Relaxed structures: amorphous Al61Si22Y17 oxide

A learned potential made each cell by melting and quenching, and DFT then relaxed it at 0 K.

A cell of the glass, with its volume free (Al23O61Si8Y7), relaxed in r2SCAN+rVV10:
99
Lattice="10.5406 0 0 0 10.5406 0 0 0 10.5406" pbc="T T T"
O 6.161 5.236 0.032
O 2.64 4.206 0.134
O 9.007 6.12 0.185
Al 9.548 9.706 0.304
O 3.026 8.582 0.377
O 0.554 0.006 0.48
Si 1.478 5.194 0.731
O 5.23 3.081 0.812
Al 3.478 2.801 0.959
Al 5.977 7.828 1.124
O 0.31 4.378 1.405
O 4.585 6.669 1.39
Al 6.519 0.35 1.544
O 8.385 0.345 1.49
O 2.898 1.199 1.512
Si 3.171 7.507 1.538
Al 5.275 4.77 1.581
O 9.492 8.465 1.577
Al 8.67 6.945 1.676
O 1.985 6.391 1.754
Al 1.274 0.72 1.861
O 5.648 9.41 1.88
O 7.037 6.946 2.247
O 3.743 4.055 2.407
O 0.121 1.843 2.547
Si 9.117 1.26 2.663
O 8.296 2.611 2.771
O 5.912 1.327 2.899
O 3.05 8.314 2.943
O 6.348 4.486 2.986
O 9.256 6.132 3.101
O 1.267 10.184 3.216
Y 0.408 8.179 3.268
Y 4.097 10.357 3.42
Y 10.373 4.205 3.527
Al 6.735 2.814 3.605
Al 7.494 5.726 3.727
O 9.342 0.333 3.978
Si 3.392 4.454 3.98
O 2.533 1.553 4.239
O 1.825 4.282 4.204
O 4.055 5.887 4.287
Al 0.827 0.916 4.463
O 8.227 4.332 4.638
O 1.549 7.034 4.564
Al 3.324 7.433 4.574
O 4.698 8.603 4.71
O 9.471 8.389 4.899
O 4.231 3.392 4.968
O 7.257 6.874 5.136
O 10.29 2.366 5.249
O 7.137 2.098 5.31
Al 8.768 9.918 5.32
O 7.001 9.819 5.366
Si 3.445 2.049 5.489
Al 6.165 8.244 5.529
O 4.602 0.867 5.557
Al 8.606 3.039 5.711
O 10.107 5.813 5.949
Al 8.889 7.086 5.944
O 1.333 10.503 5.868
Al 6.272 0.75 6.082
Al 1.232 6.71 6.249
O 2.922 7.642 6.408
O 9.296 0.021 6.843
O 2.628 2.277 6.86
Al 1.848 9.337 7.083
O 1.671 5.29 7.166
O 0.536 8.113 7.153
Y 0.373 1.58 7.338
O 9.02 3.535 7.32
O 5.716 8.06 7.251
Al 10.528 4.666 7.383
O 8.42 8.053 7.425
O 6.495 0.606 7.793
Al 4.047 7.788 7.767
Al 9.833 9.226 7.973
O 3.309 9.33 8.153
O 6.875 5.84 8.285
Y 2.79 3.906 8.389
O 9.673 5.82 8.436
Al 7.009 7.646 8.415
O 0.892 10.278 8.408
O 0.654 3.374 8.542
O 5.142 3.829 8.631
O 4.226 6.28 8.724
Si 5.515 5.358 9.076
Si 7.291 0.761 9.173
O 7.353 2.399 9.413
Y 8.259 4.376 9.356
O 8.62 10.404 9.418
O 9.974 8.329 9.592
O 3.656 1.945 9.698
Si 10.137 6.717 9.687
Al 5.419 2.392 9.752
Y 2.617 10.432 9.882
O 1.074 6.181 10.018
O 6.667 8.067 10.065
O 6.113 0.624 10.357

A cell of the glass, with its volume free (Al23O61Si8Y7), relaxed in r2SCAN+rVV10:
99
Lattice="10.669 0 0 0 10.669 0 0 0 10.669" pbc="T T T"
O 1.104 3.186 0.218
O 6.591 3.408 0.5
O 9.616 5.77 0.729
O 9.429 9.988 0.752
O 5.262 0.791 0.918
Al 7.96 6.505 0.98
Al 4.63 6.412 1.143
Y 7.341 1.293 1.192
Y 2.419 8.687 1.188
Y 0.325 0.909 1.441
O 6.249 7.207 1.399
O 9.309 2.202 1.51
Y 10.436 4 1.84
O 0.846 7.219 1.882
O 4.732 9.171 1.92
Al 6.415 4.058 2.115
Al 4.312 0.182 2.24
O 4.893 4.918 2.237
O 7.707 5.188 2.294
Al 8.965 9.278 2.297
O 7.323 9.931 2.306
O 3.342 6.98 2.483
O 8.535 7.577 2.611
Al 6.237 8.553 2.605
O 1.962 4.874 2.773
O 2.623 10.397 2.754
O 6.507 2.566 2.948
Si 1.845 6.491 2.9
O 1.102 2.322 2.967
O 10.2 10.101 3.206
Al 3.634 4.545 3.369
Al 8.488 6.081 3.618
O 3.671 2.821 3.811
O 9.957 5.132 3.775
O 4.87 0.526 3.893
Al 5.565 2.174 4.35
Si 2.04 2.43 4.289
O 6.141 8.555 4.366
O 1.429 6.634 4.498
Al 2.792 10.279 4.592
Al 0.596 5.027 4.904
O 4.048 5.298 4.89
Al 10.481 9.937 4.9
O 2.076 1.079 5.136
O 7.555 5.898 5.088
O 1.442 9.226 5.142
Al 5.857 10.17 5.1
O 6.794 1.071 5.202
O 1.52 3.649 5.198
O 6.085 3.686 5.446
O 8.697 2.911 5.499
O 9.853 8.394 5.69
O 9.297 0.219 5.821
O 4.135 9.778 5.756
Al 7.755 4.33 5.914
Al 0.843 7.627 5.906
Si 8.227 1.462 6.017
Si 4.702 4.406 6.076
Y 5.98 7.339 6.275
O 0.103 5.775 6.41
O 3.967 3.069 6.579
O 6.937 9.678 6.663
Al 8.659 8.968 6.886
O 5.05 5.537 7.2
O 8.519 4.852 7.468
O 7.769 7.526 7.514
O 1.547 7.681 7.513
Al 3.874 9.668 7.489
O 7.762 1.484 7.562
Si 10.103 5.152 7.763
O 4.57 8.127 7.937
Al 6.707 0.222 8.058
O 2.241 10.052 8.172
O 4.997 0.078 8.325
Al 3.937 2.936 8.311
O 9.714 9.335 8.337
O 0.268 3.981 8.472
Al 0.827 8.928 8.562
O 2.834 4.243 8.75
O 5.576 3.322 8.804
Y 3.403 6.432 8.81
O 9.971 6.374 8.856
Al 8.19 6.546 8.877
O 2.948 1.773 9.042
Si 2.275 0.442 9.491
Si 1.454 4.109 9.628
O 7.31 10.312 9.639
O 7.236 5.475 9.867
Al 8.819 9.395 9.913
O 0.779 0.4 10.015
Si 6.034 4.335 9.953
O 1.547 5.674 10.18
O 0.847 8.286 10.184
O 8.261 7.751 10.279
O 4.778 5.304 10.37
Y 5.229 9.509 10.356
Al 0.181 6.697 10.578
O 3.884 7.611 10.631
O 3.167 10.286 10.576

A cell of the glass, with its volume free (Al23O61Si8Y7), relaxed in r2SCAN+rVV10:
99
Lattice="10.69 0 0 0 10.69 0 0 0 10.69" pbc="T T T"
O 4.969 7.806 0.044
O 8.375 1.51 0.115
Al 6.976 5.311 0.076
Si 4.166 6.44 0.138
O 4.46 1.997 0.318
O 6.665 9.901 0.439
Al 8.778 3.291 0.546
O 5.064 5.149 0.519
Al 10.131 9.159 0.462
Al 5.091 0.258 0.581
Al 0.654 2.651 0.843
Al 1.261 6.959 0.837
O 2.201 3.447 0.971
Al 6.343 8.254 1.043
O 7.228 3.888 1.127
O 1.092 8.786 1.085
O 1.345 1.052 1.2
O 2.942 6.582 1.196
O 7.165 6.692 1.173
Al 3.044 1.849 1.309
Al 7.695 0.402 1.413
O 3.587 10.647 1.548
O 9.07 9.825 1.625
Al 1.956 10.167 1.802
O 9.973 3.068 1.879
O 6.075 1.004 1.954
O 0.506 5.963 2.005
O 6.005 8.659 2.7
Y 2.474 4.953 2.808
O 3.509 2.261 3.006
O 8.407 0.876 3.092
Y 6.697 5.098 3.083
Al 5.293 1.891 3.217
Al 9.278 10.037 3.44
O 0.047 8.893 3.453
Al 9.923 3.584 3.58
O 8.873 4.968 3.593
O 1.892 10.582 3.626
O 4.506 4.894 3.777
Y 10.21 6.712 3.756
O 6.529 2.946 3.853
O 0.95 3.632 3.968
Si 6.644 8.409 4.125
Al 3.035 1.092 4.289
O 1.697 6.402 4.269
O 8.166 9.006 4.315
Al 7.785 1.869 4.393
O 4.733 0.822 4.57
O 6.712 6.849 4.567
Si 0.851 9.7 4.635
O 9.245 2.64 4.975
O 10.229 10.571 5.092
O 5.806 9.118 5.343
Al 4.286 5.143 5.496
Al 1.536 3.355 5.579
O 1.816 8.933 5.63
O 7.177 0.872 5.664
O 2.268 1.734 5.724
Al 2.273 7.209 5.678
O 4.012 6.857 5.8
O 10.229 6.997 5.848
Al 5.599 0.11 5.951
O 2.822 4.387 6.118
O 5.76 5.009 6.539
Y 8.481 10.134 6.668
Al 9.383 2.838 6.767
O 0.318 3.523 6.842
Y 5.958 7.319 6.753
O 4.138 0.32 7.132
O 8.145 3.938 7.226
Si 9.631 7.429 7.223
O 8.09 7.939 7.185
O 1.881 6.743 7.346
Al 2.688 1.368 7.461
O 6.341 10.073 7.631
Si 6.635 4.171 7.684
O 10.329 8.917 7.669
O 9.232 1.333 7.776
O 1.401 0.318 7.966
O 4.346 8.455 7.991
O 5.83 2.847 8.109
Y 1.54 4.75 8.2
O 9.81 6.227 8.299
Si 4.853 9.995 8.283
O 2.756 2.84 8.442
Al 2.905 7.572 8.477
Si 0.752 9.712 8.593
O 6.523 5.185 9.013
O 1.789 8.679 9.241
O 3.475 6.091 9.351
Al 9.582 1.282 9.496
Y 4.504 3.528 9.615
O 4.461 10.517 9.689
O 10.371 10.325 9.79
Si 9.896 6.158 9.92
O 10.411 2.75 10.043
O 0.817 5.894 10.103
O 8.895 4.996 10.423
O 9.669 7.608 10.577
